Relaxed surfaces of Tl3PdAu (P3m1)

Miller indices refer to the conventional cell with roughly a = 4.8 Å, c = 5.8 Å. A slab's termination, or an adsorbate's site, needn't be the most stable one. Unless it was free, the lattice is the bulk crystal's, which may come from another functional.

A (0001) slab (2 Au, 2 Pd and 6 Tl atoms), relaxed in r2SCAN with the first 4 atoms held:
10
Lattice="4.8923 0 0 -2.4461 4.2368 0 0 0 24.1949" pbc="T T F"
Pd 0 2.825 10.132
Tl 2.446 1.412 11.226
Tl 0 2.825 12.968
Au 2.446 1.412 14.081
Tl 0 2.825 7.027
Au 2.446 1.412 8.196
Tl 0 0 9.296
Tl 0 0 15.513
Pd 0 2.825 15.671
Tl 2.446 1.412 17.233

A (0001) slab (2 Au, 2 Pd and 6 Tl atoms), relaxed in r2SCAN with the first 5 atoms held:
10
Lattice="4.8923 0 0 -2.4461 4.2368 0 0 0 24.1949" pbc="T T F"
Tl 0 2.825 5.777
Au 2.446 1.412 6.946
Tl 0 0 8.046
Pd 0 2.825 8.882
Tl 2.446 1.412 9.976
Tl 0 2.825 11.648
Au 2.446 1.412 12.989
Tl 0 0 14.328
Pd 0 2.825 14.332
Tl 2.446 1.412 16.069

A (0001) slab with H added as an adsorbate (6 Au, 1 H, 6 Pd and 18 Tl atoms), relaxed in r2SCAN with the first 15 atoms held:
31
Lattice="0 8.4736 0 -7.3384 4.2368 0 0 0 24.1949" pbc="T T F"
Tl -4.892 2.825 5.777
Tl 0 2.825 5.777
Tl -2.446 7.061 5.777
Au -2.446 1.412 6.946
Au -4.892 5.649 6.946
Au 0 5.649 6.946
Tl 0 0 8.046
Tl -2.446 4.237 8.046
Tl -4.892 8.474 8.046
Pd -4.892 2.825 8.882
Pd 0 2.825 8.882
Pd -2.446 7.061 8.882
Tl -2.446 1.412 9.976
Tl -4.892 5.649 9.976
Tl 0 5.649 9.976
Tl -4.892 2.825 11.597
Tl -2.446 7.061 11.597
Tl 0 2.825 11.658
Au -2.411 1.433 12.969
Au 0 5.608 12.969
Au -4.927 5.669 12.969
Tl -2.484 4.258 14.188
Tl 0 8.43 14.188
Tl -4.855 8.495 14.188
Pd -4.892 2.825 14.279
Pd -2.446 7.061 14.279
Pd 0 2.825 14.438
Tl -2.418 1.429 16.106
H 0 2.825 16.069
Tl 0 5.616 16.106
Tl -4.921 5.665 16.106

A (0001) slab with H added as an adsorbate (6 Au, 1 H, 6 Pd and 18 Tl atoms), relaxed in r2SCAN with the first 15 atoms held:
31
Lattice="0 8.4736 0 -7.3384 4.2368 0 0 0 24.1949" pbc="T T F"
Tl -2.446 1.412 5.712
Tl -4.892 5.649 5.712
Tl 0 5.649 5.712
Pd -4.892 2.825 7.274
Pd 0 2.825 7.274
Pd -2.446 7.061 7.274
Tl 0 0 7.432
Tl -2.446 4.237 7.432
Tl -4.892 8.474 7.432
Au -2.446 1.412 8.863
Au -4.892 5.649 8.863
Au 0 5.649 8.863
Tl -4.892 2.825 9.976
Tl 0 2.825 9.976
Tl -2.446 7.061 9.976
Tl -4.94 5.624 11.721
Tl -0.033 5.706 11.752
Tl -2.409 9.83 11.752
Pd -4.845 2.84 12.73
Pd -7.303 7.097 12.731
Pd -2.59 6.975 12.77
Tl -2.379 4.209 13.59
Tl -4.876 8.547 13.585
Tl -7.208 4.3 13.683
Au -4.572 5.839 14.628
Au -2.32 1.447 14.697
Au -7.252 9.939 14.698
Tl -2.188 7.202 15.995
Tl -4.77 11.12 16.031
Tl -0.091 3.007 16.066
H -5.267 5.47 16.056

A (0001) slab with CO added as an adsorbate (6 Au, 1 C, 1 O, 6 Pd and 18 Tl atoms), relaxed in r2SCAN with the first 15 atoms held:
32
Lattice="0 8.4736 0 -7.3384 4.2368 0 0 0 24.1949" pbc="T T F"
Tl -4.892 2.825 5.777
Tl 0 2.825 5.777
Tl -2.446 7.061 5.777
Au -2.446 1.412 6.946
Au -4.892 5.649 6.946
Au 0 5.649 6.946
Tl 0 0 8.046
Tl -2.446 4.237 8.046
Tl -4.892 8.474 8.046
Pd -4.892 2.825 8.882
Pd 0 2.825 8.882
Pd -2.446 7.061 8.882
Tl -2.446 1.412 9.976
Tl -4.892 5.649 9.976
Tl 0 5.649 9.976
Tl -4.892 2.825 11.633
Tl -2.446 7.061 11.633
Tl 0 2.825 11.691
Au -2.414 1.431 12.938
Au 0 5.612 12.938
Au -4.925 5.668 12.938
Tl 0 0.047 14.033
Tl -2.406 4.213 14.033
Tl -4.933 8.45 14.033
Pd -4.892 2.825 14.366
Pd -2.446 7.061 14.366
Pd 0 2.825 14.615
Tl -4.518 5.433 16.053
Tl 0 6.081 16.053
Tl -2.82 9.67 16.053
C 0 2.825 16.521
O 0 2.825 17.671

A (0001) slab with CO added as an adsorbate (6 Au, 1 C, 1 O, 6 Pd and 18 Tl atoms), relaxed in r2SCAN with the first 15 atoms held:
32
Lattice="0 8.4736 0 -7.3384 4.2368 0 0 0 24.1949" pbc="T T F"
Tl -2.446 1.412 5.712
Tl -4.892 5.649 5.712
Tl 0 5.649 5.712
Pd -4.892 2.825 7.274
Pd 0 2.825 7.274
Pd -2.446 7.061 7.274
Tl 0 0 7.432
Tl -2.446 4.237 7.432
Tl -4.892 8.474 7.432
Au -2.446 1.412 8.863
Au -4.892 5.649 8.863
Au 0 5.649 8.863
Tl -4.892 2.825 9.976
Tl 0 2.825 9.976
Tl -2.446 7.061 9.976
Tl -4.885 5.643 11.759
Tl -7.331 9.881 11.759
Tl -2.437 9.879 11.76
Pd -2.448 7.045 12.721
Pd -7.327 7.069 12.721
Pd -4.868 11.283 12.721
Tl -7.327 4.229 13.608
Tl -2.435 4.228 13.668
Tl -4.88 8.466 13.667
Au -2.432 1.403 14.715
Au -4.878 5.641 14.716
Au -7.325 9.878 14.714
Tl -4.934 2.848 15.973
Tl -7.326 6.996 15.971
Tl -2.383 7.082 15.97
C -7.327 4.23 17.899
O 0.001 8.47 19.03

A (0001) slab (6 Au, 6 Pd and 18 Tl atoms), relaxed in r2SCAN with the first 15 atoms held:
30
Lattice="0 8.4736 0 -7.3384 4.2368 0 0 0 24.1949" pbc="T T F"
Tl -4.892 2.825 5.777
Tl 0 2.825 5.777
Tl -2.446 7.061 5.777
Au -2.446 1.412 6.946
Au -4.892 5.649 6.946
Au 0 5.649 6.946
Tl 0 0 8.046
Tl -2.446 4.237 8.046
Tl -4.892 8.474 8.046
Pd -4.892 2.825 8.882
Pd 0 2.825 8.882
Pd -2.446 7.061 8.882
Tl -2.446 1.412 9.976
Tl -4.892 5.649 9.976
Tl 0 5.649 9.976
Tl -4.892 2.825 11.609
Tl 0 2.825 11.606
Tl -2.446 7.061 11.609
Au -4.891 5.649 12.993
Au 0 5.65 12.993
Au -2.447 9.885 12.993
Tl 0 0.002 14.296
Pd -4.892 2.825 14.294
Pd 0 2.825 14.284
Tl -2.445 4.236 14.296
Pd -2.446 7.061 14.294
Tl -4.894 8.473 14.296
Tl -4.885 5.645 16.097
Tl 0 5.658 16.097
Tl -2.454 9.881 16.097
